Relaxed structures: Li2MgZnN2

Films of Li2MgZnN2 with (11-20) faces were cut to different thicknesses. Each has the bulk's composition, and bare surfaces. Indices refer to the conventional cell of the ordered crystal (R3m). On the cubic axes of the simpler crystal in which Mg and Zn aren't told apart, (11-20) is of the type {110}. The in-plane lattice was held at the bulk's, and all atoms relaxed.

Li2MgZnN2 (R3m), relaxed in HSE06:
{"group": "R3m", "cell": {"a": 3.473, "c": 16.978}, "sites": [["Li", "3a", 0, 0, 0.0009], ["Li", "3a", 0, 0, 0.5086], ["Mg", "3a", 0, 0, 0.7561], ["N", "3a", 0, 0, 0.13], ["N", "3a", 0, 0, 0.6303], ["Zn", "3a", 0, 0, 0.2538]]}

Li2MgZnN2 (R3m), relaxed in r2SCAN+D4:
{"group": "R3m", "cell": {"a": 3.464, "c": 16.926}, "sites": [["Li", "3a", 0, 0, 0.0004], ["Li", "3a", 0, 0, 0.509], ["Mg", "3a", 0, 0, 0.7562], ["N", "3a", 0, 0, 0.1301], ["N", "3a", 0, 0, 0.6304], ["Zn", "3a", 0, 0, 0.2537]]}

The (11-20) surface of Li2MgZnN2 (R3m), 3.5 Å film, relaxed in HSE06:
12
Lattice="6.004 0.0003 0 -2.0097 5.6705 0 0 0 14.7368" pbc="T T F"
Li 2.435 0.253 5.558
Li 4.934 2.722 6.115
N 3 1.999 6.394
N -1.146 5.046 6.598
Mg 3.063 3.996 6.849
Zn 1.225 1.41 7.054
Zn 0.22 4.245 7.683
Mg 4.068 1.16 7.887
N -0.141 2.211 8.138
N 1.995 4.834 8.343
Li 3.929 5.558 8.621
Li 1.43 3.088 9.179

The (11-20) surface of Li2MgZnN2 (R3m), 3.5 Å film, relaxed in PBEsol:
12
Lattice="6.0038 0 0 -2.0098 5.671 0 0 0 14.7368" pbc="T T F"
Li 2.408 0.248 5.545
Li 4.965 2.693 6.12
N 2.999 1.99 6.383
N -1.152 5.064 6.621
Mg 3.048 3.994 6.833
Zn 1.242 1.438 7.075
Zn 0.237 4.274 7.662
Mg 4.053 1.158 7.904
N -0.147 2.229 8.116
N 1.994 4.825 8.354
Li 3.96 5.528 8.617
Li 1.403 3.083 9.191

The (11-20) surface of Li2MgZnN2 (R3m), 3.5 Å film, relaxed in r2SCAN:
12
Lattice="6.0063 -0.0004 0 -2.0111 5.6744 0 0 0 14.7368" pbc="T T F"
Li 2.404 0.258 5.533
Li 4.961 2.7 6.112
N 3.003 1.995 6.393
N -1.153 5.058 6.613
Mg 3.058 3.994 6.839
Zn 1.242 1.431 7.077
Zn 0.237 4.268 7.66
Mg 4.063 1.157 7.898
N -0.147 2.22 8.124
N 1.997 4.832 8.343
Li 3.955 5.537 8.625
Li 1.398 3.095 9.204

The (11-20) surface of Li2MgZnN2 (R3m), 3.5 Å film, relaxed in r2SCAN+D4:
12
Lattice="5.9861 -0.0006 0 -2.0045 5.6559 0 0 0 14.7368" pbc="T T F"
Li 2.393 0.258 5.522
Li 4.941 2.691 6.097
N 2.995 1.988 6.386
N -1.147 5.039 6.603
Mg 3.047 3.983 6.84
Zn 1.239 1.424 7.076
Zn 0.236 4.252 7.661
Mg 4.049 1.155 7.897
N -0.144 2.211 8.133
N 1.993 4.816 8.351
Li 3.939 5.519 8.64
Li 1.391 3.086 9.215

The (11-20) surface of Li2MgZnN2 (R3m), 5.2 Å film, relaxed in HSE06:
18
Lattice="6.004 0.0003 0 -2.0097 5.6705 0 0 0 16.4737" pbc="T T F"
Li 2.728 0.1 5.938
N 2.851 2.075 6.543
Li -0.96 2.887 6.463
N -1.099 4.95 6.539
Mg 3.028 4.097 6.568
Zn 1.06 1.26 6.758
Mg 3.825 1.313 8.237
N -0.136 2.1 8.237
Li 1.802 2.881 8.237
Zn -0.016 4.426 8.237
N 1.984 4.88 8.237
Li 3.843 5.609 8.237
Zn 1.06 1.26 9.716
N 2.851 2.075 9.93
Mg 3.028 4.097 9.906
N -1.099 4.95 9.934
Li -0.96 2.887 10.011
Li 2.728 0.1 10.536

The (11-20) surface of Li2MgZnN2 (R3m), 5.2 Å film, relaxed in PBEsol:
18
Lattice="6.0038 0 0 -2.0098 5.671 0 0 0 16.4737" pbc="T T F"
Li 2.713 0.122 5.851
N 2.819 2.06 6.533
Li -0.871 2.916 6.469
Mg 3.019 4.08 6.548
N -1.093 4.941 6.54
Zn 1.059 1.233 6.788
Mg 3.807 1.316 8.237
N -0.146 2.081 8.237
Li 1.761 2.889 8.237
Zn -0.003 4.496 8.237
N 1.982 4.873 8.237
Li 3.82 5.591 8.237
Zn 1.059 1.233 9.686
N 2.819 2.06 9.941
Mg 3.019 4.08 9.925
N -1.093 4.941 9.933
Li -0.871 2.916 10.005
Li 2.713 0.122 10.623

The (11-20) surface of Li2MgZnN2 (R3m), 5.2 Å film, relaxed in r2SCAN:
18
Lattice="6.0063 -0.0004 0 -2.0111 5.6744 0 0 0 16.4737" pbc="T T F"
Li 2.707 0.124 5.849
N 2.837 2.07 6.543
Li -0.913 2.899 6.46
N -1.098 4.948 6.543
Mg 3.023 4.091 6.557
Zn 1.061 1.246 6.777
Mg 3.819 1.305 8.237
N -0.142 2.088 8.237
Li 1.782 2.885 8.237
Zn 0 4.47 8.237
N 1.991 4.874 8.237
Li 3.836 5.6 8.237
Zn 1.061 1.246 9.697
N 2.837 2.07 9.93
Mg 3.023 4.091 9.917
N -1.098 4.948 9.931
Li -0.913 2.899 10.014
Li 2.707 0.124 10.625

The (11-20) surface of Li2MgZnN2 (R3m), 5.2 Å film, relaxed in r2SCAN+D4:
18
Lattice="5.9861 -0.0006 0 -2.0045 5.6559 0 0 0 16.4737" pbc="T T F"
Li 2.696 0.123 5.845
N 2.836 2.066 6.543
Li -0.927 2.879 6.452
N -1.093 4.934 6.542
Mg 3.009 4.086 6.554
Zn 1.059 1.247 6.777
Mg 3.809 1.299 8.237
N -0.139 2.088 8.237
Li 1.788 2.877 8.237
Zn -0.002 4.439 8.237
N 1.987 4.858 8.237
Li 3.829 5.58 8.237
Zn 1.059 1.247 9.696
N 2.836 2.066 9.931
Mg 3.009 4.086 9.92
N -1.093 4.934 9.932
Li -0.927 2.879 10.022
Li 2.696 0.123 10.629

The (11-20) surface of Li2MgZnN2 (R3m), 6.9 Å film, relaxed in HSE06:
24
Lattice="6.004 0.0003 0 -2.0097 5.6705 0 0 0 18.2105" pbc="T T F"
Li 2.583 0.298 5.479
Li 4.796 2.645 6.027
N -1.095 5.032 6.347
N 2.882 2.087 6.388
Zn 1.056 1.333 6.697
Mg 3.091 4.131 6.738
Zn 0.183 4.206 7.547
N -0.199 2.197 7.917
Mg 3.891 1.279 8.009
N 1.974 4.836 8.297
Li 1.759 2.714 8.49
Li 0.098 0.095 8.582
Li -0.907 2.93 9.629
Li 0.754 5.549 9.721
N 2.979 2.001 9.913
Mg 2.887 4.114 10.201
N -1.203 5.032 10.294
Zn 1.187 1.37 10.663
Mg 4.096 1.296 11.473
Zn 0.051 4.168 11.514
N 1.877 4.923 11.823
N -0.09 2.197 11.864
Li 3.791 5.48 12.184
Li 1.578 3.133 12.731

The (11-20) surface of Li2MgZnN2 (R3m), 6.9 Å film, relaxed in PBEsol:
24
Lattice="6.0038 0 0 -2.0098 5.671 0 0 0 18.2105" pbc="T T F"
Li 2.578 0.281 5.46
Li 4.808 2.604 5.99
N 2.889 2.08 6.363
N -1.103 5.061 6.364
Zn 1.076 1.359 6.692
Mg 3.087 4.127 6.74
Zn 0.186 4.212 7.515
N -0.204 2.206 7.888
Mg 3.884 1.275 8.003
N 1.959 4.825 8.304
Li 1.719 2.714 8.519
Li 0.138 0.11 8.581
Li -0.867 2.945 9.629
Li 0.714 5.549 9.692
N 2.964 1.99 9.907
Mg 2.879 4.111 10.208
N -1.209 5.042 10.323
Zn 1.19 1.377 10.696
Mg 4.092 1.291 11.471
Zn 0.071 4.194 11.518
N -0.098 2.225 11.846
N 1.884 4.916 11.847
Li 3.803 5.439 12.22
Li 1.573 3.116 12.751

The (11-20) surface of Li2MgZnN2 (R3m), 6.9 Å film, relaxed in r2SCAN:
24
Lattice="6.0063 -0.0004 0 -2.0111 5.6744 0 0 0 18.2105" pbc="T T F"
Li 2.571 0.293 5.451
Li 4.811 2.632 6.003
N 2.885 2.086 6.382
N -1.105 5.047 6.363
Zn 1.065 1.347 6.694
Mg 3.083 4.13 6.732
Zn 0.19 4.213 7.528
N -0.201 2.202 7.904
Mg 3.892 1.276 8.005
N 1.971 4.834 8.301
Li 1.74 2.713 8.503
Li 0.121 0.097 8.575
Li -0.884 2.934 9.635
Li 0.734 5.55 9.708
N 2.977 1.997 9.91
Mg 2.887 4.114 10.205
N -1.207 5.039 10.307
Zn 1.196 1.376 10.682
Mg 4.088 1.293 11.478
Zn 0.059 4.184 11.516
N -0.1 2.21 11.847
N 1.88 4.923 11.829
Li 3.806 5.469 12.207
Li 1.565 3.13 12.76

The (11-20) surface of Li2MgZnN2 (R3m), 8.7 Å film, relaxed in HSE06:
30
Lattice="6.004 0.0003 0 -2.0097 5.6705 0 0 0 19.9474" pbc="T T F"
Li 2.749 0.079 6.039
Li 4.947 2.849 6.298
N -1.117 4.967 6.543
N 2.871 2.105 6.552
Mg 3.01 4.136 6.627
Zn 1.066 1.293 6.755
Zn -0.059 4.284 8.138
Mg 3.879 1.364 8.192
N -0.107 2.109 8.206
N 1.942 4.913 8.229
Li 1.834 2.832 8.303
Li 3.919 5.652 8.297
Zn 0.971 1.352 9.974
N 2.913 2.079 9.974
Li -0.961 2.847 9.974
Mg 2.944 4.183 9.974
N -1.082 4.935 9.974
Li 0.876 5.576 9.974
Li 1.834 2.832 11.644
N -0.107 2.109 11.742
N 1.942 4.913 11.719
Li 3.919 5.652 11.65
Mg 3.879 1.364 11.756
Zn -0.059 4.284 11.809
Zn 1.066 1.293 13.193
Mg 3.01 4.136 13.32
N 2.871 2.105 13.395
N -1.117 4.967 13.405
Li 4.947 2.849 13.649
Li 2.749 0.079 13.908

The (11-20) surface of Li2MgZnN2 (R3m), 8.7 Å film, relaxed in PBEsol:
30
Lattice="6.0038 0 0 -2.0098 5.671 0 0 0 19.9474" pbc="T T F"
Li 2.706 0.114 5.899
Li 4.986 2.852 6.286
N 2.856 2.099 6.531
N -1.115 4.971 6.535
Mg 2.993 4.138 6.615
Zn 1.071 1.285 6.788
Zn -0.046 4.309 8.115
Mg 3.866 1.356 8.179
N -0.11 2.112 8.204
N 1.946 4.903 8.244
Li 1.813 2.838 8.318
Li 3.915 5.647 8.307
Zn 0.987 1.331 9.974
N 2.905 2.064 9.974
Li -0.909 2.855 9.974
Mg 2.96 4.162 9.974
N -1.072 4.933 9.974
Li 0.886 5.554 9.974
Li 1.813 2.838 11.63
Li 3.915 5.647 11.64
N -0.11 2.112 11.744
N 1.946 4.903 11.703
Mg 3.866 1.356 11.768
Zn -0.046 4.309 11.833
Zn 1.071 1.285 13.159
Mg 2.993 4.138 13.333
N 2.856 2.099 13.416
N -1.115 4.971 13.412
Li 4.986 2.852 13.661
Li 2.706 0.114 14.049

The (11-20) surface of Li2MgZnN2 (R3m), 8.7 Å film, relaxed in r2SCAN:
30
Lattice="6.0063 -0.0004 0 -2.0111 5.6744 0 0 0 19.9474" pbc="T T F"
Li 2.699 0.122 5.888
Li 4.969 2.85 6.278
N 2.862 2.105 6.54
N -1.121 4.974 6.533
Mg 2.996 4.142 6.619
Zn 1.066 1.291 6.779
Zn -0.041 4.304 8.112
Mg 3.874 1.352 8.179
N -0.111 2.111 8.205
N 1.954 4.905 8.245
Li 1.824 2.835 8.314
Li 3.922 5.648 8.304
Zn 0.987 1.336 9.974
N 2.915 2.068 9.974
Li -0.926 2.854 9.974
Mg 2.96 4.169 9.974
N -1.075 4.934 9.974
Li 0.885 5.558 9.974
Li 1.824 2.835 11.633
Li 3.922 5.648 11.643
N -0.111 2.111 11.743
N 1.954 4.905 11.702
Mg 3.874 1.352 11.768
Zn -0.041 4.304 11.835
Zn 1.066 1.291 13.168
Mg 2.996 4.142 13.328
N 2.862 2.105 13.407
N -1.121 4.974 13.414
Li 4.969 2.85 13.67
Li 2.699 0.122 14.059
